Relaxed point defects in BeZn3O4 (Pmn21)

Each is one defect in a periodic cell, named by the atoms that it adds and removes. Nearby atoms may have rearranged, and its site needn't be the most stable one. Unless it was free, the lattice is the bulk crystal's, which may come from another functional.

Be in place of one O atom (Be9O31Zn24, charge -4), loosely relaxed in r2SCAN:
64
Lattice="6.1628 5.3505 -5.0105 6.1628 -5.3505 -5.0105 -6.1628 5.3505 -5.0105" pbc="T T T"
O 6.068 4.409 -13.527
Zn 4.529 3.755 -12.372
Zn 7.547 3.679 -12.326
O 2.847 6.432 -10.959
O 3.045 0.935 -10.873
O 5.965 3.605 -10.862
O 1.329 3.744 -10.58
Be 5.686 5.244 -10.636
O 6.029 0.598 -10.533
O 1.367 9.04 -10.512
O 8.282 3.346 -10.312
Zn 1.452 1.826 -10.162
Zn 3.277 4.517 -10.152
Zn 4.455 2.17 -10.129
Zn 7.65 1.523 -10.012
Be 0.017 4.473 -10.012
Zn 1.439 7.153 -9.91
Be 7 4.04 -9.769
O 6.09 -0.951 -8.363
O -0.043 4.448 -8.355
O 6.361 4.154 -8.299
O 9.138 -0.609 -8.167
O 1.675 1.734 -8.194
O -1.886 1.763 -8.23
O 7.736 1.65 -8.065
O 4.4 1.695 -8.131
O 2.97 4.741 -8.091
O 2.974 -0.614 -7.989
O 1.581 7.104 -7.954
O -1.758 7.156 -8.036
Zn 4.563 3.636 -7.7
Be 9.125 0.94 -7.564
Be 3.025 0.977 -7.556
Zn 7.678 -1.77 -7.535
Zn 4.515 -1.731 -7.504
Zn 6.048 0.832 -7.513
Zn -0.088 0.863 -7.543
Zn -1.527 3.515 -7.469
Zn 1.509 3.568 -7.525
Zn -0.122 6.208 -7.461
Be -3.114 6.319 -7.483
Be 2.97 6.267 -7.49
Zn 7.921 3.491 -7.387
O 3.108 1.089 -5.92
O 3.017 6.11 -5.887
O 4.768 3.688 -5.704
O 4.887 -1.668 -5.567
O 1.242 3.516 -5.554
O 6.073 0.702 -5.516
O -1.48 3.604 -5.493
Zn 4.535 -3.589 -5.171
Zn 1.191 1.327 -5.184
Zn 2.99 4.343 -5.082
Be 6.118 4.491 -5.111
Zn -1.573 1.613 -5.041
Zn 4.596 1.902 -4.975
Be -0.1 4.369 -4.992
Zn 3.36 -0.597 -4.947
Zn -3.109 4.589 -4.938
O 3.17 -0.595 -2.974
O 1.708 1.718 -3.04
O -1.885 1.77 -2.934
Zn -0.072 0.787 -2.846
O -0.052 0.676 -0.729

Be in place of one O atom (Be9O31Zn24, charge +3, atomic moments summing to 0.6 μB), loosely relaxed in r2SCAN:
64
Lattice="6.1628 5.3505 -5.0105 6.1628 -5.3505 -5.0105 -6.1628 5.3505 -5.0105" pbc="T T T"
O 6.22 4.469 -13.264
Zn 4.627 3.567 -12.54
Zn 7.775 3.621 -12.492
O 3.039 6.336 -10.872
O 1.282 3.568 -10.573
O 7.51 3.618 -10.529
O 1.293 8.974 -10.529
O 4.719 3.544 -10.39
Zn 4.595 1.507 -10.251
Zn 2.934 4.543 -10.223
Zn 7.706 1.715 -10.06
Zn 1.376 1.705 -10.017
Be 6.158 4.396 -10.048
Zn 1.449 7.09 -10.046
Be 0.004 9.728 -9.865
Be 4.558 3.384 -8.692
O 6.154 -0.949 -8.432
O -0.009 4.369 -8.421
O 5.936 4.279 -8.314
O 4.457 1.827 -8.212
O 3.242 4.377 -8.187
O 3.125 -0.599 -8.105
O -1.759 1.714 -8.07
O 7.869 1.702 -8.098
O 1.713 7.057 -8.072
O -1.709 7.011 -7.977
O 9.217 -0.664 -7.911
Zn 4.636 -1.789 -7.554
Zn 6.185 0.841 -7.592
Zn 1.534 3.522 -7.613
Zn -1.605 3.619 -7.551
Zn 0.025 6.129 -7.578
Be 3.04 6.383 -7.559
Zn 7.645 -1.795 -7.52
Be 3.456 0.811 -7.486
Zn -0.076 0.893 -7.513
Be 9.209 0.944 -7.493
Zn 7.633 3.563 -7.499
Zn 4.578 4.651 -6.751
O 3.118 0.939 -5.968
O 3.11 6.118 -5.946
O -3.254 6.256 -5.878
O 1.339 3.584 -5.651
O 4.722 -1.73 -5.586
O 6.114 0.603 -5.619
O -1.414 3.645 -5.581
O 0.054 5.93 -5.616
O -0.027 0.596 -5.546
O 4.713 3.626 -5.192
Be 6.093 -0.954 -5.051
Zn 1.539 1.715 -5.124
Zn -1.553 1.768 -5.05
Be -0.029 4.38 -5.069
Zn -3.142 4.46 -5.064
Zn 4.572 -3.586 -5.007
Zn 3.052 -0.829 -5.016
Zn 4.628 1.705 -4.966
Zn 2.874 4.441 -4.807
O 1.733 1.711 -3.151
O 2.988 -0.657 -3.061
O -1.711 1.645 -3.063
Zn 0.092 0.887 -2.67
Be 3.032 0.895 -2.52
O -0.123 0.549 -0.638
